Relaxed structures from a DFT study of CoSi2 (Fm-3m); fluorite-type structure, in tension along [111]

They can include metastable forms, forms that only their symmetry keeps from distorting, and reference structures, such as a clean host or a free molecule. Many lattices were held, and may come from another functional.

The crystal (CoSi2), relaxed in r2SCAN with its tensile strain held at 1% and its other strains free:
{"group": "R-3m", "cell": {"a": 3.746, "c": 9.294}, "sites": [["Co", "3a", 0, 0, 0], ["Si", "6c", 0, 0, 0.2487]]}

The crystal (CoSi2), relaxed in r2SCAN with its tensile strain held at 2.5% and its other strains free:
{"group": "R-3m", "cell": {"a": 3.73, "c": 9.432}, "sites": [["Co", "3a", 0, 0, 0], ["Si", "6c", 0, 0, 0.2467]]}

The crystal (CoSi2), relaxed in r2SCAN with its tensile strain held at 5% and its other strains free:
{"group": "R-3m", "cell": {"a": 3.704, "c": 9.662}, "sites": [["Co", "3a", 0, 0, 0], ["Si", "6c", 0, 0, 0.2435]]}

The crystal (CoSi2), relaxed in r2SCAN with its tensile strain held at 7.5% and its other strains free:
{"group": "R-3m", "cell": {"a": 3.674, "c": 9.892}, "sites": [["Co", "3a", 0, 0, 0], ["Si", "6c", 0, 0, 0.2397]]}

The crystal (CoSi2), relaxed in r2SCAN with its tensile strain held at 10% and its other strains free:
{"group": "R-3m", "cell": {"a": 3.643, "c": 10.122}, "sites": [["Co", "3a", 0, 0, 0], ["Si", "6c", 0, 0, 0.236]]}

The crystal (CoSi2), relaxed in r2SCAN with its tensile strain held at 12.5% and its other strains free:
{"group": "R-3m", "cell": {"a": 3.624, "c": 10.352}, "sites": [["Co", "3a", 0, 0, 0], ["Si", "6c", 0, 0, 0.2342]]}

The crystal (CoSi2), relaxed in r2SCAN with its tensile strain held at 8.75% and its other strains free:
{"group": "R-3m", "cell": {"a": 3.658, "c": 10.007}, "sites": [["Co", "3a", 0, 0, 0], ["Si", "6c", 0, 0, 0.2378]]}

The crystal (CoSi2), relaxed in r2SCAN with its tensile strain held at 9.38% and its other strains free:
{"group": "R-3m", "cell": {"a": 3.65, "c": 10.065}, "sites": [["Co", "3a", 0, 0, 0], ["Si", "6c", 0, 0, 0.2369]]}

The crystal (CoSi2), relaxed in r2SCAN with its tensile strain held at 15% and its other strains free:
{"group": "R-3m", "cell": {"a": 3.609, "c": 10.582}, "sites": [["Co", "3a", 0, 0, 0], ["Si", "6c", 0, 0, 0.233]]}

The crystal (CoSi2), relaxed in r2SCAN with its tensile strain held at 17.5% and its other strains free:
{"group": "R-3m", "cell": {"a": 3.594, "c": 10.812}, "sites": [["Co", "3a", 0, 0, 0], ["Si", "6c", 0, 0, 0.2318]]}

The crystal (CoSi2), relaxed in r2SCAN with its tensile strain held at 20% and its other strains free:
{"group": "R-3m", "cell": {"a": 3.582, "c": 11.042}, "sites": [["Co", "3a", 0, 0, 0], ["Si", "6c", 0, 0, 0.2313]]}

The crystal (CoSi2), relaxed in r2SCAN with its tensile strain held at 22.5% and its other strains free:
{"group": "R-3m", "cell": {"a": 3.568, "c": 11.272}, "sites": [["Co", "3a", 0, 0, 0], ["Si", "6c", 0, 0, 0.2309]]}

The crystal (CoSi2), relaxed in r2SCAN with its tensile strain held at 25% and its other strains free:
{"group": "R-3m", "cell": {"a": 3.554, "c": 11.502}, "sites": [["Co", "3a", 0, 0, 0], ["Si", "6c", 0, 0, 0.2305]]}

The crystal (CoSi2), relaxed in r2SCAN with its tensile strain held at 27.5% and its other strains free:
{"group": "R-3m", "cell": {"a": 3.539, "c": 11.732}, "sites": [["Co", "3a", 0, 0, 0], ["Si", "6c", 0, 0, 0.2299]]}

The crystal (CoSi2), relaxed in r2SCAN with its tensile strain held at 30% and its other strains free:
{"group": "R-3m", "cell": {"a": 3.525, "c": 11.963}, "sites": [["Co", "3a", 0, 0, 0], ["Si", "6c", 0, 0, 0.2293]]}

The crystal (CoSi2), relaxed in r2SCAN with its tensile strain held at 35% and its other strains free:
{"group": "R-3m", "cell": {"a": 3.489, "c": 12.423}, "sites": [["Co", "3a", 0, 0, 0], ["Si", "6c", 0, 0, 0.228]]}

The crystal (CoSi2), relaxed in r2SCAN with its tensile strain held at 37.5% and its other strains free:
{"group": "R-3m", "cell": {"a": 3.459, "c": 12.653}, "sites": [["Co", "3a", 0, 0, 0], ["Si", "6c", 0, 0, 0.2278]]}

The crystal (CoSi2), relaxed in r2SCAN with its tensile strain held at 32.5% and its other strains free:
{"group": "R-3m", "cell": {"a": 3.508, "c": 12.193}, "sites": [["Co", "3a", 0, 0, 0], ["Si", "6c", 0, 0, 0.2287]]}

The crystal (CoSi2), relaxed in PBEsol with its tensile strain held at 1% and its other strains free:
{"group": "R-3m", "cell": {"a": 3.747, "c": 9.298}, "sites": [["Co", "3a", 0, 0, 0], ["Si", "6c", 0, 0, 0.2487]]}

The crystal (CoSi2), relaxed in PBEsol with its tensile strain held at 2.5% and its other strains free:
{"group": "R-3m", "cell": {"a": 3.731, "c": 9.436}, "sites": [["Co", "3a", 0, 0, 0], ["Si", "6c", 0, 0, 0.2469]]}

The crystal (CoSi2), relaxed in PBEsol with its tensile strain held at 5% and its other strains free:
{"group": "R-3m", "cell": {"a": 3.703, "c": 9.666}, "sites": [["Co", "3a", 0, 0, 0], ["Si", "6c", 0, 0, 0.2438]]}

The crystal (CoSi2), relaxed in PBEsol with its tensile strain held at 7.5% and its other strains free:
{"group": "R-3m", "cell": {"a": 3.673, "c": 9.896}, "sites": [["Co", "3a", 0, 0, 0], ["Si", "6c", 0, 0, 0.2403]]}

The crystal (CoSi2), relaxed in PBEsol with its tensile strain held at 10% and its other strains free:
{"group": "R-3m", "cell": {"a": 3.642, "c": 10.126}, "sites": [["Co", "3a", 0, 0, 0], ["Si", "6c", 0, 0, 0.2372]]}

The crystal (CoSi2), relaxed in PBEsol with its tensile strain held at 12.5% and its other strains free:
{"group": "R-3m", "cell": {"a": 3.62, "c": 10.356}, "sites": [["Co", "3a", 0, 0, 0], ["Si", "6c", 0, 0, 0.2357]]}

The crystal (CoSi2), relaxed in PBEsol with its tensile strain held at 8.75% and its other strains free:
{"group": "R-3m", "cell": {"a": 3.657, "c": 10.011}, "sites": [["Co", "3a", 0, 0, 0], ["Si", "6c", 0, 0, 0.2387]]}

The crystal (CoSi2), relaxed in PBEsol with its tensile strain held at 15% and its other strains free:
{"group": "R-3m", "cell": {"a": 3.604, "c": 10.586}, "sites": [["Co", "3a", 0, 0, 0], ["Si", "6c", 0, 0, 0.2348]]}

The crystal (CoSi2), relaxed in PBEsol with its tensile strain held at 17.5% and its other strains free:
{"group": "R-3m", "cell": {"a": 3.588, "c": 10.817}, "sites": [["Co", "3a", 0, 0, 0], ["Si", "6c", 0, 0, 0.2344]]}

The crystal (CoSi2), relaxed in PBEsol with its tensile strain held at 20% and its other strains free:
{"group": "R-3m", "cell": {"a": 3.573, "c": 11.047}, "sites": [["Co", "3a", 0, 0, 0], ["Si", "6c", 0, 0, 0.2343]]}

The crystal (CoSi2), relaxed in PBEsol with its tensile strain held at 22.5% and its other strains free:
{"group": "R-3m", "cell": {"a": 3.559, "c": 11.277}, "sites": [["Co", "3a", 0, 0, 0], ["Si", "6c", 0, 0, 0.2342]]}

The crystal (CoSi2), relaxed in PBEsol with its tensile strain held at 25% and its other strains free:
{"group": "R-3m", "cell": {"a": 3.543, "c": 11.507}, "sites": [["Co", "3a", 0, 0, 0], ["Si", "6c", 0, 0, 0.2342]]}

The crystal (CoSi2), relaxed in PBEsol with its tensile strain held at 27.5% and its other strains free:
{"group": "R-3m", "cell": {"a": 3.53, "c": 11.737}, "sites": [["Co", "3a", 0, 0, 0], ["Si", "6c", 0, 0, 0.2343]]}

The crystal (CoSi2), relaxed in PBEsol with its tensile strain held at 32.5% and its other strains free:
{"group": "R-3m", "cell": {"a": 3.498, "c": 12.197}, "sites": [["Co", "3a", 0, 0, 0], ["Si", "6c", 0, 0, 0.2352]]}

The crystal (CoSi2), relaxed in PBEsol with its tensile strain held at 35% and its other strains free:
{"group": "R-3m", "cell": {"a": 3.475, "c": 12.428}, "sites": [["Co", "3a", 0, 0, 0], ["Si", "6c", 0, 0, 0.2356]]}

The crystal (CoSi2), relaxed in PBEsol with its tensile strain held at 30% and its other strains free:
{"group": "R-3m", "cell": {"a": 3.513, "c": 11.967}, "sites": [["Co", "3a", 0, 0, 0], ["Si", "6c", 0, 0, 0.2347]]}

The crystal (CoSi2), relaxed in RPBE with its tensile strain held at 1% and its other strains free:
{"group": "R-3m", "cell": {"a": 3.797, "c": 9.422}, "sites": [["Co", "3a", 0, 0, 0], ["Si", "6c", 0, 0, 0.2487]]}

The crystal (CoSi2), relaxed in RPBE with its tensile strain held at 2.5% and its other strains free:
{"group": "R-3m", "cell": {"a": 3.781, "c": 9.562}, "sites": [["Co", "3a", 0, 0, 0], ["Si", "6c", 0, 0, 0.2466]]}

The crystal (CoSi2), relaxed in RPBE with its tensile strain held at 5% and its other strains free:
{"group": "R-3m", "cell": {"a": 3.753, "c": 9.795}, "sites": [["Co", "3a", 0, 0, 0], ["Si", "6c", 0, 0, 0.2432]]}

The crystal (CoSi2), relaxed in RPBE with its tensile strain held at 7.5% and its other strains free:
{"group": "R-3m", "cell": {"a": 3.721, "c": 10.028}, "sites": [["Co", "3a", 0, 0, 0], ["Si", "6c", 0, 0, 0.2392]]}

The crystal (CoSi2), relaxed in RPBE with its tensile strain held at 10% and its other strains free:
{"group": "R-3m", "cell": {"a": 3.69, "c": 10.262}, "sites": [["Co", "3a", 0, 0, 0], ["Si", "6c", 0, 0, 0.2358]]}

The crystal (CoSi2), relaxed in RPBE with its tensile strain held at 12.5% and its other strains free:
{"group": "R-3m", "cell": {"a": 3.671, "c": 10.495}, "sites": [["Co", "3a", 0, 0, 0], ["Si", "6c", 0, 0, 0.2342]]}

The crystal (CoSi2), relaxed in RPBE with its tensile strain held at 15% and its other strains free:
{"group": "R-3m", "cell": {"a": 3.656, "c": 10.728}, "sites": [["Co", "3a", 0, 0, 0], ["Si", "6c", 0, 0, 0.2331]]}

The crystal (CoSi2), relaxed in RPBE with its tensile strain held at 17.5% and its other strains free:
{"group": "R-3m", "cell": {"a": 3.642, "c": 10.961}, "sites": [["Co", "3a", 0, 0, 0], ["Si", "6c", 0, 0, 0.2325]]}

The crystal (CoSi2), relaxed in RPBE with its tensile strain held at 20% and its other strains free:
{"group": "R-3m", "cell": {"a": 3.628, "c": 11.194}, "sites": [["Co", "3a", 0, 0, 0], ["Si", "6c", 0, 0, 0.2319]]}

The crystal (CoSi2), relaxed in RPBE with its tensile strain held at 22.5% and its other strains free:
{"group": "R-3m", "cell": {"a": 3.612, "c": 11.428}, "sites": [["Co", "3a", 0, 0, 0], ["Si", "6c", 0, 0, 0.2314]]}

The crystal (CoSi2), relaxed in RPBE with its tensile strain held at 25% and its other strains free:
{"group": "R-3m", "cell": {"a": 3.597, "c": 11.661}, "sites": [["Co", "3a", 0, 0, 0], ["Si", "6c", 0, 0, 0.2311]]}

The crystal (CoSi2), relaxed in RPBE with its tensile strain held at 27.5% and its other strains free:
{"group": "R-3m", "cell": {"a": 3.582, "c": 11.894}, "sites": [["Co", "3a", 0, 0, 0], ["Si", "6c", 0, 0, 0.2309]]}

The crystal (CoSi2), relaxed in RPBE with its tensile strain held at 35% and its other strains free:
{"group": "R-3m", "cell": {"a": 3.521, "c": 12.594}, "sites": [["Co", "3a", 0, 0, 0], ["Si", "6c", 0, 0, 0.2298]]}

The crystal (CoSi2), relaxed in RPBE with its tensile strain held at 30% and its other strains free:
{"group": "R-3m", "cell": {"a": 3.565, "c": 12.127}, "sites": [["Co", "3a", 0, 0, 0], ["Si", "6c", 0, 0, 0.2305]]}

The crystal (CoSi2), relaxed in RPBE with its tensile strain held at 32.5% and its other strains free:
{"group": "R-3m", "cell": {"a": 3.545, "c": 12.361}, "sites": [["Co", "3a", 0, 0, 0], ["Si", "6c", 0, 0, 0.2302]]}

The crystal (CoSi2), relaxed in RPBE with its tensile strain held at 8.75% and its other strains free:
{"group": "R-3m", "cell": {"a": 3.705, "c": 10.145}, "sites": [["Co", "3a", 0, 0, 0], ["Si", "6c", 0, 0, 0.2374]]}

The crystal (CoSi2), relaxed in RPBE with its tensile strain held at 9.38% and its other strains free:
{"group": "R-3m", "cell": {"a": 3.697, "c": 10.204}, "sites": [["Co", "3a", 0, 0, 0], ["Si", "6c", 0, 0, 0.2366]]}

The crystal (CoSi2), relaxed in RPBE with its tensile strain held at 6.25% and its other strains free:
{"group": "R-3m", "cell": {"a": 3.737, "c": 9.912}, "sites": [["Co", "3a", 0, 0, 0], ["Si", "6c", 0, 0, 0.2411]]}
